Relaxed surfaces of Sr3Se2Sb2AlLi (P2/m)

Miller indices refer to the conventional cell with roughly a = 7.7 Å, b = 4.5 Å, c = 15.2 Å, beta = 99.8°. A slab's termination, or an adsorbate's site, needn't be the most stable one. Unless it was free, the lattice is the bulk crystal's, which may come from another functional.

A (113) slab (8 Al, 8 Li, 16 Sb, 16 Se and 24 Sr atoms), relaxed in r2SCAN+rVV10:
72
Lattice="9.0073 0 0 4.4516 19.6738 0 0 0 25.7516" pbc="T T F"
Sb 4.472 15.577 7.501
Sb 8.923 15.469 7.597
Li 11.259 14.059 7.921
Sr 11.19 17.859 8.109
Sr 6.714 17.958 8.072
Al 6.652 14.5 8.246
Se 4.518 0.399 8.368
Se 8.984 0.388 8.361
Sr 2.232 2.473 8.666
Sr 6.758 2.47 8.69
Li 6.778 10.858 8.702
Se 4.476 4.652 8.785
Se 9 4.664 8.812
Sr 6.704 6.702 9.006
Sr 2.246 6.769 8.966
Sb 4.485 9.362 9.007
Sb 8.903 9.128 9.166
Al 11.167 10.417 9.358
Sb 11.265 12.767 10.435
Sb 6.71 12.916 10.487
Al 4.539 11.39 10.928
Sr 4.446 15.378 10.877
Sr 8.975 15.363 10.927
Li 8.904 11.339 10.982
Se 6.714 17.518 11.21
Se 11.211 17.494 11.207
Sr 4.457 19.657 11.438
Sr 8.962 19.661 11.455
Se 2.243 2.189 11.724
Li 4.492 8.316 11.672
Se 6.767 2.185 11.756
Al 8.938 8.221 11.776
Sr 4.483 4.313 11.899
Sr 9.011 4.346 11.919
Sb 2.207 6.852 12.23
Sb 6.713 6.735 12.266
Sb 9.037 10.281 13.521
Sb 4.532 10.398 13.485
Sr 11.241 12.787 13.833
Sr 6.761 12.82 13.852
Al 2.306 8.912 13.976
Se 4.478 14.948 13.996
Se 9.001 14.944 14.028
Li 6.752 8.817 14.08
Sr 6.733 17.146 14.296
Sr 11.238 17.15 14.314
Se 4.485 19.312 14.545
Se 8.981 19.289 14.542
Sr 2.269 1.77 14.825
Al 6.705 5.743 14.824
Li 2.34 5.794 14.77
Sr 6.798 1.755 14.875
Sb 4.534 4.217 15.265
Sb 8.986 4.366 15.317
Al 9.084 6.716 16.394
Sb 2.341 8.005 16.586
Sb 6.759 7.771 16.745
Sr 4.54 10.431 16.745
Sr 8.998 10.364 16.786
Se 11.251 12.469 16.94
Li 4.466 6.275 17.05
Se 6.768 12.481 16.966
Sr 4.486 14.663 17.062
Sr 9.012 14.66 17.085
Se 6.726 16.734 17.383
Se 11.267 16.745 17.39
Al 4.592 2.633 17.505
Sr 4.506 18.947 17.643
Sr 8.981 18.849 17.68
Li 8.992 3.074 17.831
Sb 2.321 1.664 18.155
Sb 6.772 1.556 18.25

A (10-2) slab (8 Al, 8 Li, 16 Sb, 16 Se and 24 Sr atoms), relaxed in r2SCAN+rVV10:
72
Lattice="8.933 0 0 0 19.8255 0 0 0 27.1292" pbc="T T F"
Sr 6.7 3.051 7.845
Se 4.53 4.899 7.945
Se 8.87 4.899 7.945
Sr 2.233 6.883 8.144
Sr 6.7 7.044 8.206
Li 6.7 10.813 8.181
Li 2.233 10.851 8.177
Sb 0.023 9.404 8.505
Sb 4.443 9.404 8.505
Sb 2.233 13.104 9.687
Sb 6.7 13.091 9.653
Al 0.005 11.549 10.181
Al 4.462 11.549 10.181
Sr 4.472 15.483 10.252
Sr 8.927 15.483 10.252
Se 6.7 17.65 10.445
Se 2.233 17.612 10.457
Se 6.7 2.088 10.718
Sr 0.048 19.747 10.839
Sr 4.418 19.747 10.839
Se 2.233 2.068 10.998
Sr 0.074 4.323 11
Sr 4.393 4.323 11
Al 4.473 8.319 10.974
Al 8.927 8.319 10.974
Sb 2.233 6.796 11.402
Sb 6.7 6.775 11.433
Sb 0 10.443 12.66
Sb 4.466 10.443 12.66
Sr 6.7 12.817 13.031
Li 2.233 8.928 13.15
Sr 2.233 12.811 13.052
Li 6.7 8.919 13.165
Se 0.012 15.044 13.283
Se 4.454 15.044 13.283
Sr 2.233 17.235 13.576
Sr 6.7 17.24 13.554
Se 4.479 19.431 13.847
Se 8.921 19.431 13.847
Li 2.233 5.73 13.964
Li 6.7 5.722 13.979
Sr 2.233 1.833 14.098
Sr 6.7 1.838 14.077
Sb 0 4.207 14.469
Sb 4.467 4.207 14.469
Sb 2.233 7.874 15.696
Sb 6.7 7.854 15.727
Sr 4.54 10.327 16.13
Sr 8.859 10.327 16.13
Se 6.7 12.582 16.131
Al 0.006 6.331 16.155
Al 4.46 6.331 16.155
Sr 4.515 14.728 16.29
Sr 8.885 14.728 16.29
Se 2.233 12.562 16.411
Se 2.233 16.826 16.684
Se 6.7 16.863 16.672
Al 4.471 3.101 16.948
Al 8.928 3.101 16.948
Sr 0.006 18.992 16.877
Sr 4.461 18.992 16.877
Sb 6.7 1.546 17.442
Sb 2.233 1.558 17.477
Sb 4.49 5.245 18.624
Sb 8.91 5.245 18.624
Li 2.233 3.836 18.949
Sr 2.233 7.606 18.923
Li 6.7 3.799 18.952
Sr 6.7 7.767 18.985
Se 0.063 9.751 19.184
Se 4.403 9.751 19.184
Sr 2.233 11.598 19.284

A (10-1) slab (8 Al, 8 Li, 16 Sb, 16 Se and 24 Sr atoms), relaxed in r2SCAN+rVV10:
72
Lattice="8.933 0 0 0 15.78 0 0 0 30.1362" pbc="T T F"
Sr 0 15.327 7.979
Se 2.162 13.539 8.446
Se 6.771 13.539 8.446
Li 2.232 6.48 8.776
Li 6.701 6.48 8.776
Sr 4.466 11.672 8.979
Sr 0 11.506 9.1
Sb 2.258 9.118 9.335
Sb 6.675 9.118 9.335
Sb 0 5.233 9.583
Sb 4.466 5.272 9.603
Sr 2.291 2.94 10.281
Sr 6.642 2.94 10.281
Al 0 7.89 10.341
Al 4.466 7.898 10.379
Se 0 0.845 10.675
Se 4.466 0.864 10.887
Sr 2.285 14.472 11.39
Sr 6.648 14.472 11.39
Se 4.466 12.326 12.021
Se 0 12.344 12.071
Al 0 5.227 12.289
Al 4.466 5.231 12.307
Sr 2.235 10.205 12.579
Sr 6.698 10.205 12.579
Sb 0 7.811 13.043
Sb 4.466 7.81 13.083
Sb 2.226 3.977 13.3
Sb 6.707 3.977 13.3
Sr 0 1.573 13.869
Sr 4.466 1.575 13.887
Li 2.225 6.607 14.079
Li 6.708 6.607 14.079
Se 2.219 15.279 14.479
Se 6.714 15.279 14.479
Sr 0 13.152 15.073
Sr 4.466 13.157 15.063
Se 2.247 11.03 15.658
Se 6.686 11.03 15.658
Li 2.242 3.922 16.057
Li 6.691 3.922 16.057
Sr 0 8.954 16.249
Sr 4.466 8.956 16.267
Sb 2.241 6.552 16.836
Sb 6.692 6.552 16.836
Sb 0 2.719 17.054
Sb 4.466 2.718 17.093
Sr 2.232 0.324 17.558
Sr 6.701 0.324 17.558
Al 0 5.298 17.83
Al 4.466 5.302 17.847
Se 0 13.983 18.115
Se 4.466 13.965 18.065
Sr 2.181 11.837 18.746
Sr 6.752 11.837 18.746
Se 0 9.665 19.249
Se 4.466 9.684 19.461
Al 0 2.631 19.757
Al 4.466 2.639 19.795
Sr 2.175 7.589 19.855
Sr 6.758 7.589 19.855
Sb 0 5.257 20.533
Sb 4.466 5.296 20.553
Sb 2.208 1.411 20.801
Sb 6.725 1.411 20.801
Sr 4.466 14.803 21.036
Sr 0 14.637 21.157
Li 2.235 4.049 21.36
Li 6.698 4.049 21.36
Se 2.305 12.77 21.69
Se 6.628 12.77 21.69
Sr 4.466 10.982 22.158
